Relaxed structures from a DFT study of B on C's site next to interstitial H in SiC (P63mc)

They can include metastable forms and reference structures, such as a clean host or a free molecule. Learned potentials proposed many of the starting structures, and made any amorphous part.

A periodic cell (BC79HSi80), relaxed in HSE06:
161
Lattice="-6.1457 10.6446 0 7.6821 -2.6612 -10.0564 -12.2914 -5.3223 0" pbc="T T T"
Si 1.535 -2.656 -10.055
Si -3.075 -0.005 -10.052
Si -0.002 0 -10.055
Si 1.538 2.665 -10.055
Si 0.003 5.325 -10.052
Si -4.627 2.656 -10.033
Si -3.076 5.34 -10.033
C -6.149 -5.321 -8.178
C -3.069 -5.324 -8.175
C -7.681 -2.663 -8.17
C -4.612 -2.661 -8.177
C -1.531 -2.657 -8.181
C 1.537 -2.658 -8.169
C 4.608 -2.658 -8.17
C -9.218 -0.001 -8.172
C -6.146 -0.004 -8.169
C -3.076 -0.002 -8.167
C 0.002 0.002 -8.17
C 3.073 0.001 -8.17
C -10.756 2.655 -8.18
C -7.682 2.652 -8.18
C -4.615 2.659 -8.156
C -1.536 2.66 -8.172
C 1.538 2.662 -8.169
C -6.138 5.326 -8.18
C -3.072 5.33 -8.156
C 0 5.324 -8.168
Si -4.618 -6.217 -7.562
Si -3.069 -3.538 -7.563
Si -7.665 4.425 -7.573
Si -6.145 -3.55 -7.543
Si 0.001 -3.546 -7.545
Si -7.683 -0.889 -7.541
Si -4.61 -0.89 -7.54
Si -1.536 -0.884 -7.544
Si 1.536 -0.884 -7.54
Si 4.609 -0.885 -7.541
Si -9.221 1.772 -7.545
Si -6.149 1.768 -7.537
Si -3.073 1.773 -7.54
Si 0 1.776 -7.542
Si 3.073 1.774 -7.54
Si -4.608 4.437 -7.537
Si -1.535 4.435 -7.541
Si 1.536 4.435 -7.541
Si -3.073 7.103 -7.534
Si -0.003 7.096 -7.543
C -3.062 -3.545 -5.68
C -10.755 -0.887 -5.651
C -1.535 -0.883 -5.654
C -12.295 1.772 -5.654
C -9.219 1.772 -5.653
C 0 1.777 -5.651
C -10.754 4.424 -5.68
C -7.634 4.407 -5.691
C -1.536 4.434 -5.651
C -6.144 7.098 -5.653
C -7.679 -6.208 -5.647
C -6.143 -3.551 -5.648
C -9.218 -3.548 -5.649
C -7.682 -0.89 -5.649
C -4.607 -0.894 -5.647
C 1.537 -0.885 -5.65
C -6.143 1.765 -5.648
C -3.074 1.773 -5.649
C -4.602 4.436 -5.649
C -3.073 7.1 -5.646
Si -9.161 5.289 -5.175
Si -6.141 -5.323 -5.025
Si -7.681 -2.662 -5.026
Si -4.606 -2.667 -5.025
Si -1.532 -2.655 -5.033
Si -9.219 -0.002 -5.028
Si -6.144 -0.006 -5.026
Si -3.072 0 -5.028
Si 0.001 0.005 -5.029
Si 3.073 0.001 -5.027
Si -7.677 2.647 -5.027
Si -13.827 2.662 -5.026
Si -10.758 2.654 -5.033
Si -4.609 2.661 -5.027
Si -1.537 2.661 -5.028
Si 1.537 2.662 -5.029
Si -6.131 5.325 -5.027
Si -3.068 5.324 -5.028
Si -0.001 5.32 -5.029
Si -4.609 7.986 -5.027
H -10.054 5.812 -3.835
C -9.231 -5.322 -3.143
C -10.757 -2.658 -3.144
C -7.686 -2.661 -3.139
C -4.626 -2.644 -3.126
C -12.3 -0.014 -3.144
C -9.221 -0.001 -3.143
C -6.15 0.004 -3.143
C -3.079 0.004 -3.142
C 0.001 0.014 -3.144
C -10.789 2.624 -3.148
C -7.683 2.648 -3.143
C -13.832 2.66 -3.141
C -4.616 2.666 -3.142
C -1.543 2.659 -3.143
C -12.316 5.326 -3.126
B -9.223 5.325 -3.146
C -6.131 5.331 -3.143
C -3.069 5.323 -3.143
C -7.668 8.03 -3.148
C -4.61 7.987 -3.143
Si -10.759 -4.429 -2.516
Si -7.703 -4.437 -2.511
Si -12.297 -1.78 -2.516
Si -9.221 -1.773 -2.516
Si -6.154 -1.758 -2.511
Si -3.075 -1.766 -2.508
Si -13.828 0.884 -2.515
Si -10.769 0.868 -2.516
Si -7.682 0.886 -2.515
Si -4.613 0.892 -2.514
Si -1.54 0.888 -2.515
Si -15.367 3.547 -2.515
Si -12.299 3.544 -2.508
Si -9.254 3.49 -2.515
Si -3.077 3.55 -2.515
Si -6.156 3.555 -2.513
Si -4.601 6.21 -2.514
Si -7.648 6.268 -2.515
Si -6.138 8.891 -2.516
Si -10.848 6.262 -2.403
C -10.756 -4.435 -0.625
C -12.293 -1.777 -0.624
C -9.219 -1.773 -0.625
C -6.146 -1.769 -0.619
C -13.828 0.886 -0.624
C -10.758 0.883 -0.624
C -7.681 0.888 -0.624
C -4.61 0.889 -0.622
C -1.538 0.887 -0.624
C -15.364 3.545 -0.625
C -12.292 3.549 -0.616
C -9.223 3.536 -0.614
C -3.075 3.549 -0.624
C -6.149 3.551 -0.621
C -13.833 6.21 -0.619
C -10.775 6.221 -0.557
C -7.673 6.219 -0.614
C -4.607 6.21 -0.622
C -9.219 8.871 -0.616
C -6.144 8.872 -0.625
Si -10.755 -2.662 -0.006
Si -7.682 -2.658 -0.005
Si -12.294 -0.002 -0.004
Si -9.217 0.002 -0.007
Si -3.074 0.003 0.001
Si -0.002 -0.002 -0.006
Si -13.829 2.658 0.001
Si -4.612 2.664 -0.001
Si -1.54 2.661 -0.005
Si -15.369 5.318 -0.006
Si -9.213 5.319 -0.006
Si -3.073 5.322 0
Si -4.61 7.983 -0.002

A periodic cell (BC79HSi80, charge -2), relaxed in HSE06:
161
Lattice="-6.1457 10.6446 0 7.6821 -2.6612 -10.0564 -12.2914 -5.3223 0" pbc="T T T"
Si -7.68 -2.663 -10.054
Si -4.611 -2.662 -10.054
Si -1.536 -2.666 -10.055
Si 1.533 -2.664 -10.054
Si -3.076 0 -10.054
Si 3.08 0 -10.052
Si -4.613 2.665 -10.05
Si -1.535 2.661 -10.055
Si 1.544 2.663 -10.053
Si -3.076 5.323 -10.053
Si 0.004 5.323 -10.055
Si -6.136 -5.328 -10.039
Si -0.009 -5.33 -10.031
Si -6.154 0.003 -10.05
C -6.118 -5.339 -8.161
C -3.078 -5.244 -8.226
C -7.678 -2.666 -8.172
C 1.529 -2.664 -8.17
C 4.599 -2.662 -8.175
C -4.618 -2.65 -8.17
C -1.532 -2.649 -8.169
C -9.218 -0.004 -8.199
C -6.148 -0.002 -8.167
C -3.074 0.002 -8.167
C 0.003 0.003 -8.17
C 3.078 -0.004 -8.169
C -10.802 2.638 -8.237
C -7.638 2.64 -8.234
C -4.6 2.665 -8.168
C -1.533 2.661 -8.17
C 1.539 2.662 -8.17
C -6.174 5.306 -8.155
C -3.077 5.322 -8.169
C -0.003 5.316 -8.171
Si -3.077 -3.532 -7.555
Si -9.22 1.835 -7.552
Si -0.001 7.099 -7.551
Si -4.494 -6.269 -7.51
Si -6.142 -3.569 -7.544
Si -0.011 -3.568 -7.543
Si -7.698 -0.88 -7.542
Si -4.619 -0.885 -7.541
Si -1.535 -0.884 -7.543
Si 1.539 -0.889 -7.544
Si 4.632 -0.885 -7.545
Si -6.148 1.778 -7.546
Si -3.072 1.778 -7.542
Si 0.006 1.777 -7.543
Si 3.077 1.774 -7.545
Si -7.805 4.375 -7.507
Si -4.631 4.44 -7.541
Si -1.536 4.437 -7.543
Si 1.552 4.446 -7.542
Si -3.078 7.098 -7.544
H -9.217 3.586 -6.928
C -7.69 -6.208 -5.65
C -9.219 -3.551 -5.653
C -3.078 -3.544 -5.655
C -10.768 -0.917 -5.65
C -7.674 -0.914 -5.65
C -1.54 -0.888 -5.652
C 1.534 -0.884 -5.653
C -12.326 1.779 -5.656
C -6.113 1.781 -5.652
C -3.062 1.776 -5.651
C -0.002 1.764 -5.653
C -1.535 4.437 -5.653
C -3.085 7.099 -5.652
C -6.15 -3.548 -5.649
C -4.612 -0.886 -5.65
B -9.22 1.758 -5.63
C -4.602 4.44 -5.646
C -10.788 4.467 -5.621
C -7.65 4.472 -5.618
C -6.145 7.109 -5.65
Si -6.153 -5.315 -5.024
Si -7.677 -2.663 -5.035
Si -4.613 -2.663 -5.034
Si -1.543 -2.665 -5.035
Si -12.282 0.009 -5.04
Si -9.219 -0.026 -5.008
Si -6.156 0.008 -5.038
Si -3.077 0 -5.034
Si -0.004 -0.003 -5.033
Si 3.073 0.001 -5.033
Si -10.772 2.674 -5.013
Si -7.666 2.676 -5.012
Si -4.601 2.663 -5.032
Si -1.531 2.663 -5.035
Si 1.533 2.655 -5.033
Si -9.22 5.314 -5.027
Si -6.137 5.335 -5.023
Si -3.069 5.324 -5.033
Si -4.614 7.987 -5.035
Si -1.545 7.984 -5.034
C -1.535 2.663 -3.153
C -4.61 7.983 -3.151
C -9.22 -5.322 -3.147
C -10.756 -2.666 -3.145
C -7.683 -2.664 -3.147
C -4.612 -2.661 -3.143
C -12.289 0.003 -3.148
C -9.22 -0.025 -3.107
C -6.149 0 -3.144
C -3.077 -0.001 -3.148
C -0.004 -0.003 -3.149
C -13.831 2.663 -3.145
C -10.775 2.669 -3.108
C -7.662 2.67 -3.107
C -4.603 2.663 -3.14
C -12.299 5.325 -3.134
C -9.219 5.324 -3.133
C -6.136 5.328 -3.133
C -3.068 5.323 -3.145
C -7.686 7.981 -3.147
Si -10.757 -4.436 -2.515
Si -7.681 -4.431 -2.514
Si -12.291 -1.771 -2.521
Si -9.215 -1.781 -2.502
Si -6.151 -1.774 -2.513
Si -3.075 -1.776 -2.516
Si -13.823 0.889 -2.516
Si -10.75 0.888 -2.512
Si -7.688 0.888 -2.512
Si -4.614 0.888 -2.516
Si -1.541 0.89 -2.522
Si -15.365 3.546 -2.519
Si -9.219 3.543 -2.513
Si -3.067 3.548 -2.512
Si -12.297 3.551 -2.5
Si -6.139 3.551 -2.501
Si -10.757 6.207 -2.512
Si -7.68 6.206 -2.512
Si -4.604 6.209 -2.513
Si -6.147 8.865 -2.52
C -10.757 -4.433 -0.632
C -12.297 -1.77 -0.637
C -9.211 -1.781 -0.622
C -6.15 -1.777 -0.619
C -13.827 0.889 -0.624
C -10.756 0.885 -0.616
C -7.681 0.887 -0.617
C -4.612 0.886 -0.624
C -1.545 0.891 -0.643
C -15.366 3.544 -0.638
C -9.218 3.548 -0.615
C -3.066 3.546 -0.621
C -12.299 3.552 -0.609
C -6.136 3.551 -0.61
C -13.821 6.214 -0.634
C -10.754 6.21 -0.619
C -7.679 6.208 -0.62
C -4.603 6.206 -0.63
C -9.219 8.869 -0.624
C -6.146 8.863 -0.64
Si -10.757 -2.648 -0.01
Si -3.072 0.002 -0.001
Si -0.013 -0.002 -0.018
Si -7.679 2.661 0
Si -15.355 5.321 -0.015
Si -4.608 7.98 0.001

A periodic cell (BC79HSi80), relaxed in DD-r2SCAN (15.1% exact exchange):
161
Lattice="-6.1389 10.6329 0 7.6736 -2.6582 -10.0476 -12.2778 -5.3164 0" pbc="T T T"
Si 1.533 -2.654 -10.046
Si 4.603 -2.656 -10.046
Si -6.14 -0.003 -10.046
Si -3.072 -0.005 -10.042
Si -0.002 -0.001 -10.046
Si -4.621 2.653 -10.024
Si 1.536 2.661 -10.045
Si -3.073 5.333 -10.024
Si 0.003 5.319 -10.043
C -6.142 -5.316 -8.17
C -3.066 -5.319 -8.168
C -7.673 -2.66 -8.162
C -4.607 -2.658 -8.17
C -1.53 -2.654 -8.173
C 1.536 -2.655 -8.162
C 4.603 -2.656 -8.162
C -9.208 -0.001 -8.164
C -6.14 -0.004 -8.162
C -3.072 -0.002 -8.16
C 0.002 0.001 -8.162
C 3.069 0.001 -8.163
C -7.673 2.649 -8.173
C -10.744 2.653 -8.172
C -1.534 2.657 -8.165
C 1.537 2.658 -8.161
C -6.132 5.32 -8.173
C 0 5.318 -8.161
C -4.61 2.656 -8.149
C -3.069 5.324 -8.15
Si -4.612 -6.21 -7.555
Si -3.066 -3.534 -7.555
Si -7.657 4.42 -7.565
Si -6.138 -3.546 -7.536
Si 0.001 -3.542 -7.538
Si -7.675 -0.888 -7.534
Si -4.605 -0.889 -7.533
Si -1.534 -0.883 -7.537
Si 1.534 -0.884 -7.533
Si 4.604 -0.884 -7.534
Si -9.21 1.77 -7.538
Si -6.142 1.766 -7.53
Si -3.069 1.771 -7.533
Si 0 1.773 -7.535
Si 3.07 1.772 -7.533
Si -4.603 4.432 -7.53
Si -1.534 4.429 -7.534
Si 1.535 4.43 -7.534
Si -3.07 7.094 -7.528
Si -0.003 7.088 -7.536
C -3.059 -3.541 -5.675
C -10.742 4.419 -5.674
C -7.627 4.403 -5.685
C -7.671 -6.201 -5.642
C -9.208 -3.544 -5.644
C -6.136 -3.547 -5.643
C -10.743 -0.886 -5.646
C -7.674 -0.889 -5.644
C -4.602 -0.893 -5.642
C -1.534 -0.882 -5.649
C 1.535 -0.884 -5.645
C -12.282 1.769 -5.648
C -9.208 1.77 -5.648
C -6.137 1.763 -5.643
C -3.07 1.771 -5.644
C 0 1.775 -5.646
C -4.598 4.431 -5.644
C -1.534 4.429 -5.646
C -6.138 7.09 -5.648
C -3.069 7.092 -5.641
Si -9.152 5.283 -5.167
Si -6.135 -5.317 -5.021
Si -7.673 -2.66 -5.021
Si -4.601 -2.664 -5.021
Si -1.53 -2.652 -5.028
Si -9.208 -0.002 -5.023
Si -6.137 -0.005 -5.021
Si -3.069 0 -5.023
Si 0.001 0.004 -5.024
Si 3.069 0.001 -5.022
Si -7.668 2.645 -5.022
Si -13.812 2.658 -5.021
Si -10.746 2.651 -5.028
Si -4.604 2.658 -5.022
Si -1.536 2.658 -5.023
Si 1.535 2.659 -5.024
Si -6.124 5.319 -5.022
Si -3.065 5.318 -5.023
Si -0.001 5.313 -5.024
Si -4.604 7.977 -5.022
H -10.038 5.8 -3.826
C -9.22 -5.316 -3.14
C -10.745 -2.656 -3.141
C -7.677 -2.658 -3.137
C -4.62 -2.641 -3.123
C -12.286 -0.013 -3.142
C -9.211 -0.002 -3.14
C -6.143 0.004 -3.14
C -3.075 0.004 -3.139
C 0.001 0.014 -3.142
C -10.776 2.621 -3.145
C -7.674 2.645 -3.14
C -13.817 2.657 -3.139
C -4.611 2.662 -3.139
C -1.541 2.656 -3.14
C -12.303 5.32 -3.123
B -9.21 5.317 -3.141
C -6.124 5.325 -3.14
C -3.065 5.317 -3.14
C -7.66 8.02 -3.145
C -4.605 7.978 -3.14
Si -10.747 -4.425 -2.513
Si -7.694 -4.432 -2.508
Si -12.283 -1.778 -2.513
Si -9.211 -1.771 -2.513
Si -6.147 -1.756 -2.508
Si -3.071 -1.764 -2.506
Si -13.812 0.883 -2.512
Si -10.756 0.867 -2.513
Si -7.673 0.884 -2.512
Si -4.608 0.891 -2.511
Si -1.538 0.887 -2.512
Si -15.35 3.543 -2.512
Si -12.285 3.54 -2.505
Si -9.243 3.485 -2.512
Si -3.073 3.545 -2.513
Si -6.148 3.551 -2.511
Si -4.596 6.203 -2.511
Si -7.639 6.261 -2.512
Si -6.131 8.881 -2.513
Si -10.834 6.254 -2.403
C -10.744 -4.431 -0.624
C -12.279 -1.775 -0.624
C -9.209 -1.772 -0.624
C -6.139 -1.767 -0.618
C -13.813 0.885 -0.623
C -10.746 0.882 -0.623
C -7.673 0.887 -0.624
C -4.605 0.888 -0.621
C -1.536 0.886 -0.623
C -15.347 3.542 -0.624
C -12.279 3.544 -0.615
C -9.213 3.532 -0.613
C -6.142 3.547 -0.62
C -3.072 3.545 -0.623
C -13.818 6.203 -0.618
C -10.763 6.214 -0.558
C -7.664 6.211 -0.613
C -4.601 6.203 -0.621
C -9.209 8.861 -0.615
C -6.137 8.863 -0.624
Si -10.743 -2.659 -0.005
Si -7.673 -2.655 -0.004
Si -12.281 -0.002 -0.004
Si -9.207 0.002 -0.006
Si -0.001 -0.002 -0.005
Si -4.607 2.661 -0.001
Si -1.538 2.658 -0.005
Si -15.351 5.312 -0.005
Si -9.203 5.313 -0.005
Si -3.069 5.316 0
Si -4.605 7.974 -0.001

A periodic cell (BC79HSi80, charge -2), relaxed in DD-r2SCAN (15.1% exact exchange):
161
Lattice="-6.1389 10.6329 0 7.6736 -2.6582 -10.0476 -12.2778 -5.3164 0" pbc="T T T"
Si -6.13 -5.322 -10.03
Si -0.009 -5.324 -10.022
Si -7.672 -2.66 -10.044
Si -4.607 -2.659 -10.044
Si -1.535 -2.663 -10.045
Si 1.531 -2.661 -10.044
Si -6.147 0.003 -10.04
Si -3.074 0 -10.044
Si 0.003 0 -10.046
Si 3.075 0 -10.042
Si -4.609 2.662 -10.041
Si -1.534 2.658 -10.045
Si 1.542 2.66 -10.043
Si -3.073 5.317 -10.044
Si 0.004 5.317 -10.045
Si 3.07 5.313 -10.045
C -6.113 -5.333 -8.154
C -3.075 -5.237 -8.22
C -7.67 -2.663 -8.164
C 1.527 -2.661 -8.162
C 4.593 -2.659 -8.167
C -4.613 -2.647 -8.162
C -1.531 -2.646 -8.161
C -9.208 -0.004 -8.19
C -6.142 -0.002 -8.16
C -3.071 0.002 -8.159
C 0.002 0.003 -8.162
C 3.074 -0.004 -8.161
C -10.792 2.635 -8.23
C -7.628 2.636 -8.228
C -4.596 2.662 -8.161
C -1.532 2.658 -8.162
C 1.537 2.659 -8.163
C -3.074 5.316 -8.161
C -0.003 5.31 -8.164
C -6.166 5.301 -8.148
Si -4.487 -6.264 -7.503
Si -6.135 -3.565 -7.537
Si -0.012 -3.564 -7.536
Si -3.074 -3.529 -7.548
Si -7.69 -0.879 -7.535
Si -4.615 -0.884 -7.534
Si -1.534 -0.883 -7.536
Si 1.537 -0.889 -7.537
Si 4.626 -0.884 -7.538
Si -9.21 1.837 -7.542
Si -6.141 1.777 -7.54
Si -3.069 1.776 -7.534
Si 0.005 1.775 -7.535
Si 3.073 1.772 -7.537
Si -7.799 4.369 -7.5
Si -4.627 4.435 -7.534
Si -1.535 4.432 -7.535
Si 1.55 4.441 -7.534
Si -3.075 7.09 -7.537
Si -0.002 7.091 -7.544
H -9.207 3.583 -6.938
C -12.312 1.777 -5.65
C -7.681 -6.201 -5.645
C -9.209 -3.547 -5.647
C -6.143 -3.545 -5.643
C -3.074 -3.54 -5.649
C -10.757 -0.916 -5.645
C -7.665 -0.913 -5.645
C -4.607 -0.885 -5.644
C -1.538 -0.887 -5.646
C 1.532 -0.883 -5.647
B -9.21 1.756 -5.624
C -6.107 1.778 -5.646
C -3.059 1.774 -5.645
C -0.002 1.762 -5.647
C -4.598 4.435 -5.641
C -1.534 4.431 -5.647
C -10.775 4.462 -5.615
C -7.644 4.466 -5.612
C -6.139 7.1 -5.644
C -3.082 7.091 -5.647
Si -6.146 -5.31 -5.02
Si -7.669 -2.66 -5.03
Si -4.608 -2.66 -5.028
Si -1.541 -2.662 -5.03
Si -12.269 0.008 -5.035
Si -9.209 -0.025 -5.004
Si -6.15 0.007 -5.033
Si -3.074 0 -5.029
Si -0.004 -0.003 -5.028
Si 3.069 0.001 -5.028
Si -10.759 2.67 -5.007
Si -7.659 2.671 -5.006
Si -4.597 2.66 -5.027
Si -1.53 2.66 -5.03
Si 1.531 2.652 -5.028
Si -9.211 5.309 -5.02
Si -6.132 5.328 -5.019
Si -3.067 5.318 -5.028
Si -4.61 7.978 -5.029
Si -1.543 7.975 -5.029
C -9.21 -5.316 -3.144
C -10.744 -2.663 -3.142
C -7.675 -2.661 -3.144
C -4.608 -2.659 -3.139
C -12.276 0.002 -3.145
C -9.21 -0.025 -3.104
C -6.143 0 -3.141
C -3.074 -0.001 -3.145
C -0.004 -0.003 -3.146
C -13.816 2.66 -3.141
C -10.764 2.666 -3.103
C -7.654 2.667 -3.103
C -4.599 2.66 -3.137
C -1.534 2.659 -3.149
C -12.285 5.319 -3.131
C -9.209 5.318 -3.129
C -6.13 5.321 -3.13
C -3.065 5.317 -3.142
C -7.678 7.972 -3.144
C -4.605 7.974 -3.147
Si -10.745 -4.431 -2.512
Si -7.672 -4.427 -2.511
Si -12.278 -1.77 -2.518
Si -9.205 -1.779 -2.499
Si -6.145 -1.772 -2.51
Si -3.072 -1.774 -2.513
Si -13.808 0.888 -2.513
Si -10.738 0.887 -2.509
Si -7.68 0.887 -2.509
Si -4.609 0.887 -2.513
Si -1.539 0.889 -2.519
Si -15.349 3.542 -2.516
Si -12.283 3.547 -2.497
Si -9.209 3.539 -2.509
Si -6.133 3.547 -2.498
Si -3.065 3.544 -2.509
Si -10.746 6.2 -2.508
Si -7.672 6.199 -2.509
Si -4.6 6.202 -2.51
Si -6.141 8.855 -2.517
C -10.745 -4.428 -0.631
C -12.284 -1.768 -0.636
C -9.201 -1.778 -0.621
C -6.143 -1.775 -0.618
C -13.812 0.888 -0.622
C -10.744 0.885 -0.614
C -7.673 0.886 -0.615
C -4.607 0.885 -0.623
C -1.544 0.89 -0.641
C -15.349 3.54 -0.637
C -12.286 3.548 -0.608
C -9.208 3.545 -0.613
C -6.13 3.547 -0.609
C -3.063 3.542 -0.621
C -13.806 6.207 -0.633
C -10.742 6.203 -0.618
C -7.671 6.201 -0.619
C -4.599 6.199 -0.629
C -9.209 8.86 -0.622
C -6.14 8.853 -0.639
Si -10.745 -2.644 -0.01
Si -3.07 0.002 -0.001
Si -0.013 -0.003 -0.017
Si -15.338 5.315 -0.014

A periodic cell (BC79HSi80), relaxed in r2SCAN:
161
Lattice="-6.1558 10.6621 0 7.6947 -2.6655 -10.0771 -12.3115 -5.3311 0" pbc="T T T"
Si 1.538 -2.661 -10.075
Si 4.615 -2.663 -10.076
Si -6.157 -0.003 -10.076
Si -3.08 -0.005 -10.072
Si -0.002 -0.001 -10.075
Si -4.634 2.66 -10.053
Si 1.54 2.669 -10.075
Si -3.081 5.348 -10.053
Si 0.002 5.334 -10.072
C -6.159 -5.33 -8.195
C -3.074 -5.333 -8.193
C -7.694 -2.667 -8.187
C -4.619 -2.666 -8.194
C -1.534 -2.661 -8.197
C 1.54 -2.662 -8.186
C 4.616 -2.663 -8.187
C -9.233 -0.001 -8.189
C -6.156 -0.004 -8.186
C -3.081 -0.002 -8.184
C 0.002 0.001 -8.186
C 3.078 0.001 -8.187
C -10.774 2.66 -8.197
C -7.694 2.657 -8.197
C -4.623 2.663 -8.174
C -1.538 2.665 -8.189
C 1.541 2.666 -8.185
C -6.148 5.334 -8.197
C -3.077 5.339 -8.174
C 0 5.332 -8.185
Si -4.625 -6.227 -7.577
Si -6.155 -3.556 -7.558
Si 0.001 -3.552 -7.56
Si -3.074 -3.544 -7.577
Si -7.696 -0.891 -7.556
Si -4.618 -0.892 -7.555
Si -1.538 -0.886 -7.559
Si 1.538 -0.886 -7.556
Si 4.616 -0.887 -7.557
Si -9.236 1.775 -7.56
Si -6.159 1.77 -7.552
Si -3.078 1.776 -7.555
Si 0 1.778 -7.557
Si 3.078 1.777 -7.555
Si -7.678 4.432 -7.587
Si -4.615 4.444 -7.553
Si -1.538 4.442 -7.556
Si 1.539 4.442 -7.556
Si -0.003 7.107 -7.558
Si -3.078 7.114 -7.55
C -7.692 -6.218 -5.659
C -9.233 -3.554 -5.66
C -6.153 -3.557 -5.66
C -3.067 -3.551 -5.692
C -10.773 -0.888 -5.662
C -7.695 -0.891 -5.661
C -4.615 -0.895 -5.658
C -1.538 -0.884 -5.666
C 1.539 -0.887 -5.661
C -12.315 1.774 -5.665
C -9.234 1.775 -5.664
C -6.153 1.768 -5.66
C -3.079 1.776 -5.661
C 0 1.78 -5.663
C -10.772 4.431 -5.691
C -7.648 4.415 -5.703
C -4.61 4.443 -5.66
C -1.539 4.441 -5.662
C -6.154 7.109 -5.664
C -3.078 7.111 -5.658
Si -9.177 5.298 -5.181
Si -6.152 -5.332 -5.036
Si -7.694 -2.667 -5.035
Si -4.614 -2.671 -5.035
Si -1.535 -2.659 -5.043
Si -9.234 -0.002 -5.038
Si -6.154 -0.006 -5.036
Si -3.077 0 -5.037
Si 0.001 0.004 -5.039
Si 3.078 0.001 -5.037
Si -13.849 2.666 -5.036
Si -10.776 2.659 -5.042
Si -7.689 2.652 -5.037
Si -4.617 2.665 -5.037
Si -1.54 2.665 -5.038
Si 1.539 2.667 -5.039
Si -6.141 5.334 -5.037
Si -3.073 5.332 -5.037
Si -0.001 5.328 -5.039
Si -4.616 7.999 -5.037
H -10.071 5.811 -3.838
C -10.774 -2.663 -3.15
C -12.32 -0.013 -3.151
C 0.001 0.014 -3.151
C -10.805 2.629 -3.154
B -9.235 5.331 -3.15
C -7.681 8.042 -3.155
C -9.245 -5.331 -3.149
C -7.698 -2.665 -3.146
C -4.633 -2.649 -3.133
C -9.236 -0.002 -3.15
C -6.159 0.004 -3.149
C -3.083 0.004 -3.148
C -13.855 2.664 -3.148
C -7.695 2.652 -3.15
C -4.623 2.67 -3.149
C -1.545 2.663 -3.15
C -12.337 5.334 -3.133
C -6.141 5.339 -3.15
C -3.074 5.332 -3.15
C -4.618 8 -3.149
Si -10.776 -4.437 -2.521
Si -7.715 -4.444 -2.516
Si -12.317 -1.783 -2.52
Si -9.236 -1.776 -2.52
Si -6.164 -1.761 -2.515
Si -3.08 -1.769 -2.513
Si -13.85 0.886 -2.519
Si -10.786 0.87 -2.521
Si -7.694 0.887 -2.52
Si -4.621 0.893 -2.518
Si -1.543 0.89 -2.52
Si -12.319 3.55 -2.513
Si -9.268 3.495 -2.519
Si -15.392 3.553 -2.52
Si -6.165 3.56 -2.518
Si -3.081 3.555 -2.52
Si -4.609 6.22 -2.519
Si -7.661 6.278 -2.52
Si -6.148 8.905 -2.521
Si -10.863 6.271 -2.41
C -10.774 -4.443 -0.626
C -12.313 -1.779 -0.626
C -9.234 -1.776 -0.626
C -6.156 -1.771 -0.62
C -13.851 0.888 -0.625
C -10.776 0.885 -0.625
C -7.694 0.889 -0.625
C -4.618 0.891 -0.623
C -1.54 0.888 -0.625
C -9.238 3.541 -0.614
C -15.389 3.551 -0.626
C -12.312 3.554 -0.617
C -6.159 3.557 -0.623
C -3.08 3.555 -0.625
C -13.856 6.22 -0.62
C -10.792 6.231 -0.56
C -7.686 6.229 -0.615
C -4.614 6.22 -0.623
C -9.234 8.886 -0.617
C -6.154 8.887 -0.626
Si -10.773 -2.666 -0.005
Si -7.694 -2.662 -0.004
Si -12.314 -0.002 -0.003
Si -9.233 0.002 -0.006
Si -0.001 -0.001 -0.005
Si -4.62 2.668 0
Si -1.543 2.666 -0.004
Si -15.394 5.326 -0.005
Si -9.228 5.327 -0.004
Si -3.078 5.331 0
Si -4.617 7.996 -0.001
